Relaxed structures: Fm-3m LaMg3(110) on P63mc AlN(11-20)

2 cells of LaMg3(110) on 3 of AlN(11-20), with [1-10] along [1-100]; the film is strained by +1.7% and −0.2% in the plane and −0.2% along its normal. The learned potential PET-MAD placed the film on the substrate, for up to three pairs of terminations. DFT then relaxed up to 6 Å on each side of the interface, with the rest of the substrate held and the rest of the film rigid, and the same atoms of each slab alone.

The interface (72 Al, 10 La, 30 Mg and 72 N atoms), relaxed in r2SCAN+rVV10:
184
Lattice="0 5.3721 0 -14.9154 0 0 0 0 43.2" pbc="T T F"
N -11.808 0.896 6.648
N -6.837 0.896 6.648
N -1.865 0.896 6.648
N -14.293 4.478 6.649
N -9.321 4.478 6.649
N -4.349 4.478 6.649
Al -10.046 0.734 6.819
Al -5.074 0.734 6.819
Al -0.102 0.734 6.819
Al -12.53 4.64 6.816
Al -7.559 4.64 6.816
Al -2.587 4.64 6.816
Al -12.428 1.804 8.131
Al -7.456 1.804 8.131
Al -2.484 1.804 8.131
Al -9.943 3.568 8.13
Al -4.971 3.568 8.13
Al 0.001 3.568 8.13
N -14.324 1.79 8.168
N -9.353 1.79 8.168
N -4.381 1.79 8.168
N -11.838 3.582 8.166
N -6.867 3.582 8.166
N -1.895 3.582 8.166
N -11.853 0.905 9.724
Al -9.953 0.891 9.743
N -6.881 0.905 9.724
Al -4.981 0.891 9.743
N -1.909 0.905 9.724
Al -0.009 0.891 9.743
N -14.338 4.468 9.723
Al -12.438 4.482 9.742
N -9.366 4.468 9.723
Al -7.466 4.482 9.742
N -4.395 4.468 9.723
Al -2.494 4.482 9.742
N -14.333 1.79 11.276
Al -12.438 1.794 11.278
N -9.361 1.79 11.276
Al -7.466 1.794 11.278
N -4.39 1.79 11.276
Al -2.494 1.794 11.278
N -11.848 3.582 11.275
Al -9.952 3.579 11.278
N -6.876 3.582 11.275
Al -4.98 3.579 11.278
N -1.904 3.582 11.275
Al -0.009 3.579 11.278
N -11.849 0.895 12.825
Al -9.952 0.895 12.825
N -6.878 0.895 12.825
Al -4.98 0.895 12.825
N -1.906 0.895 12.825
Al -0.008 0.895 12.825
N -14.335 4.477 12.825
Al -12.438 4.477 12.825
N -9.364 4.477 12.825
Al -7.466 4.477 12.825
N -4.392 4.477 12.825
Al -2.494 4.477 12.825
N -14.335 1.791 14.375
Al -12.438 1.791 14.375
N -9.364 1.791 14.375
Al -7.466 1.791 14.375
N -4.392 1.791 14.375
Al -2.494 1.791 14.375
N -11.849 3.581 14.375
Al -9.952 3.581 14.375
N -6.878 3.581 14.375
Al -4.98 3.581 14.375
N -1.906 3.581 14.375
Al -0.008 3.581 14.375
N -11.849 0.895 15.926
Al -9.952 0.895 15.926
N -6.878 0.895 15.926
Al -4.98 0.895 15.926
N -1.906 0.895 15.926
Al -0.008 0.895 15.926
N -14.335 4.477 15.926
Al -12.438 4.477 15.926
N -9.364 4.477 15.926
Al -7.466 4.477 15.926
N -4.392 4.477 15.926
Al -2.494 4.477 15.926
N -14.335 1.791 17.477
Al -12.438 1.791 17.477
N -9.364 1.791 17.477
Al -7.466 1.791 17.477
N -4.392 1.791 17.477
Al -2.494 1.791 17.477
N -11.849 3.581 17.477
Al -9.952 3.581 17.477
N -6.878 3.581 17.477
Al -4.98 3.581 17.477
N -1.906 3.581 17.477
Al -0.008 3.581 17.477
N -11.85 0.877 19.014
Al -9.953 0.886 19.031
N -6.882 0.9 19.032
Al -4.984 0.91 19.03
N -1.908 0.906 19.036
Al -0.01 0.894 19.035
N -14.339 4.472 19.032
Al -12.441 4.462 19.031
N -9.366 4.466 19.037
Al -7.468 4.478 19.035
N -4.392 4.495 19.014
Al -2.495 4.486 19.03
N -14.339 1.781 20.592
Al -12.44 1.753 20.566
N -9.365 1.769 20.591
Al -7.468 1.796 20.587
N -4.397 1.832 20.564
Al -2.503 1.815 20.582
N -11.855 3.54 20.565
Al -9.96 3.557 20.582
N -6.881 3.591 20.59
Al -4.983 3.619 20.566
N -1.907 3.603 20.589
Al -0.01 3.577 20.588
N -11.829 0.793 22.076
N -6.884 0.897 22.14
Al -4.99 0.978 22.143
Al -12.447 4.394 22.145
N -14.341 4.475 22.142
Al -2.481 4.516 22.147
N -4.374 4.579 22.076
Al -9.936 0.856 22.151
N -1.906 0.933 22.152
Al -0.016 0.898 22.165
N -9.362 4.438 22.154
Al -7.472 4.474 22.163
Al -12.46 1.646 23.584
Al -2.536 1.907 23.637
N -4.388 1.953 23.614
N -11.841 3.419 23.617
Al -9.989 3.461 23.637
Al -5.003 3.727 23.588
N -9.346 1.727 23.722
N -14.324 1.792 23.7
Al -7.467 1.808 23.697
N -6.868 3.583 23.697
N -1.891 3.642 23.711
Al -0.016 3.565 23.698
Mg -10.236 0.567 25.333
Mg -2.757 4.788 25.33
Mg -14.391 0.526 25.409
Mg -6.946 4.837 25.412
La -4.916 1.992 25.974
La -12.387 3.36 25.971
Mg -1.281 2.571 26.386
Mg -8.685 2.716 26.37
La -8.669 5.333 28.519
La -1.206 5.318 28.53
Mg -14.212 2.616 28.708
Mg -10.598 2.617 28.719
Mg -6.755 2.663 28.719
Mg -3.138 2.66 28.743
Mg -4.95 5.242 28.746
Mg -12.408 0.048 28.764
La -12.408 2.651 31.327
Mg -8.677 2.652 31.325
La -4.95 2.651 31.327
Mg -1.22 2.652 31.325
Mg -14.25 5.338 31.327
Mg -10.563 5.339 31.327
Mg -6.792 5.338 31.327
Mg -3.105 5.339 31.327
Mg -14.281 2.652 33.883
Mg -10.534 2.653 33.885
Mg -6.823 2.652 33.883
Mg -3.076 2.653 33.885
Mg -12.407 5.334 33.965
La -8.682 5.34 33.987
Mg -4.949 5.334 33.965
La -1.224 5.34 33.987
Mg -8.683 2.651 36.334
Mg -1.225 2.651 36.334
La -12.41 2.65 36.476
La -4.952 2.65 36.476
Mg -14.334 5.338 36.669
Mg -10.485 5.337 36.666
Mg -6.876 5.338 36.669
Mg -3.027 5.337 36.666

The strained slab of Fm-3m LaMg3(110) alone (10 La and 30 Mg atoms), relaxed in r2SCAN+rVV10:
40
Lattice="0 5.3721 0 -14.9154 0 0 0 0 24" pbc="T T F"
Mg -14.422 5.338 6.536
Mg -10.55 5.338 6.536
Mg -6.965 5.337 6.537
Mg -3.093 5.338 6.536
La -12.486 2.651 6.713
La -5.028 2.651 6.713
Mg -8.758 2.651 6.914
Mg -1.301 2.652 6.914
Mg -12.487 5.338 9.316
La -8.757 5.337 9.294
Mg -5.029 5.338 9.316
La -1.3 5.338 9.294
Mg -14.351 2.652 9.387
Mg -10.622 2.651 9.389
Mg -6.893 2.651 9.387
Mg -3.165 2.652 9.389
La -12.487 2.65 12.008
La -5.03 2.65 12.008
Mg -8.757 2.651 12.007
Mg -1.299 2.651 12.007
Mg -14.329 5.336 12.009
Mg -10.643 5.338 12.008
Mg -6.872 5.336 12.009
Mg -3.185 5.338 12.008
Mg -14.361 2.651 14.565
Mg -10.614 2.652 14.567
Mg -6.903 2.651 14.565
Mg -3.156 2.652 14.567
Mg -12.487 5.333 14.646
Mg -5.029 5.333 14.646
La -8.761 5.339 14.669
La -1.304 5.339 14.669
Mg -8.763 2.65 17.016
Mg -1.305 2.65 17.016
La -12.49 2.649 17.158
La -5.032 2.649 17.158
Mg -10.564 5.336 17.347
Mg -3.107 5.336 17.347
Mg -14.414 5.337 17.35
Mg -6.956 5.337 17.35
